Relaxed structures: LaGaO3/LaAl0.75Y0.25O3 on SrTiO3(001)

Each layer is strained to the substrate's lattice, and an alloy is one ordered cell. In a superlattice, the layers' middles were held while the interfaces relaxed.

Bulk LaAl0.75Y0.25O3, strained in its (001) plane, started from a⁻a⁻c⁻ tilts (LaAl0.75Y0.25O3), relaxed in r2SCAN:
{"group": "P-1", "cell": {"a": 5.524, "b": 5.524, "c": 7.882, "alpha": 90.07, "beta": 90.52, "gamma": 90.0}, "sites": [["Al", "1a", 0, 0, 0], ["Al", "1b", 0, 0, 0.5], ["Al", "1e", 0.5, 0.5, 0], ["La", "2i", 0.0078, 0.501, 0.2369], ["La", "2i", 0.4838, 0.0011, 0.7616], ["O", "2i", 0.0128, 0.9367, 0.7584], ["O", "2i", 0.1735, 0.285, 0.5328], ["O", "2i", 0.2463, 0.7487, 0.0331], ["O", "2i", 0.2505, 0.2461, 0.9727], ["O", "2i", 0.2878, 0.8294, 0.4685], ["O", "2i", 0.4961, 0.5588, 0.7724], ["Y", "1h", 0.5, 0.5, 0.5]]}

A superlattice of the two layers (8 Al, 13 Ga, 24 La, 72 O and 3 Y atoms), relaxed in r2SCAN:
120
Lattice="5.524 0 0 0 5.524 0 -0.0259 0.1918 46.9228" pbc="T T T"
O 4.138 1.312 0.222
O 4.239 4.13 0.238
O 2.407 2.809 1.802
La 2.789 5.464 1.843
O 0.39 0.09 1.887
La 5.508 2.658 1.872
O 3.968 1.002 3.639
O 4.575 3.974 3.674
Al 0.005 0.031 3.938
Y 2.761 2.791 3.941
O 0.95 1.617 4.201
O 1.565 4.59 4.225
La 2.747 0.097 6.018
La 0.004 2.908 6
O 5.157 5.509 5.976
O 3.087 2.83 6.088
O 1.377 1.43 7.624
O 1.352 4.21 7.663
Al 5.515 0.07 7.882
Al 2.753 2.832 7.882
O 4.153 1.454 8.101
O 4.128 4.233 8.141
La 2.756 0.041 9.749
O 2.424 2.832 9.676
O 0.339 0.154 9.787
La 5.506 2.758 9.762
O 3.936 1.061 11.562
O 4.568 4.037 11.576
Al 5.51 0.105 11.823
Y 2.748 2.867 11.823
O 0.928 1.697 12.07
O 1.559 4.672 12.085
La 2.74 0.168 13.898
La 5.514 2.976 13.885
O 5.157 5.579 13.86
O 3.071 2.902 13.97
O 1.363 1.506 15.492
O 1.349 4.287 15.529
Al 5.511 0.139 15.753
Al 2.739 2.903 15.755
O 4.138 1.516 15.975
O 4.127 4.297 16.013
O 2.4 2.91 17.539
La 2.756 0.113 17.607
La 5.491 2.823 17.624
O 0.349 0.229 17.651
O 3.946 1.168 19.364
O 4.535 4.134 19.389
Al 5.492 0.187 19.655
Y 2.739 2.954 19.678
O 0.936 1.757 19.951
O 1.518 4.728 19.982
O 5.073 0.105 21.677
La -0.004 3.12 21.726
La 2.691 0.316 21.754
O 3.119 2.895 21.813
O 1.205 1.705 23.362
O 1.464 4.468 23.367
Ga 5.475 0.2 23.642
Ga 2.729 2.952 23.698
O 3.981 1.438 23.979
O 4.229 4.218 23.975
O 0.36 0.246 25.595
La 5.457 2.839 25.598
O 2.336 3.001 25.602
La 2.756 5.604 25.611
O 3.994 1.453 27.244
O 4.231 4.213 27.242
Ga 5.496 0.193 27.524
Ga 2.731 2.954 27.534
O 1.234 1.695 27.818
O 1.472 4.457 27.817
O 5.111 0.142 29.457
La 2.707 0.307 29.459
O 3.121 2.905 29.46
La 0.001 3.07 29.458
O 1.223 1.708 31.098
O 1.487 4.47 31.098
Ga 5.498 0.192 31.386
Ga 2.736 2.954 31.386
O 3.985 1.438 31.675
O 4.249 4.2 31.675
O 0.358 0.244 33.329
La 5.468 2.834 33.329
O 2.352 3.006 33.329
La 2.767 5.596 33.329
O 3.985 1.438 34.982
O 4.249 4.2 34.982
Ga 5.498 0.192 35.271
Ga 2.736 2.954 35.271
O 1.223 1.708 35.559
O 1.487 4.47 35.559
La 2.706 0.311 37.213
O 3.12 2.902 37.213
La 0.005 3.073 37.213
O 5.114 5.664 37.213
O 1.22 1.71 38.866
O 1.491 4.472 38.868
Ga 5.498 0.19 39.157
Ga 2.737 2.952 39.153
O 3.982 1.433 39.443
O 4.253 4.194 39.444
O 0.355 0.244 41.1
La 5.468 2.83 41.099
O 2.355 3.001 41.093
La 2.764 5.594 41.097
O 3.985 1.433 42.761
O 4.247 4.198 42.757
Ga 2.733 2.947 43.027
Ga 5.498 0.185 43.056
O 1.229 1.7 43.321
O 1.482 4.46 43.318
La 2.72 0.272 44.968
O 3.114 2.931 44.962
La 0.007 3.039 44.98
O 5.133 5.679 45.005
O 1.29 1.596 46.601
O 1.379 4.427 46.611
Al -0.01 0.198 46.901
Ga 2.742 2.968 46.851
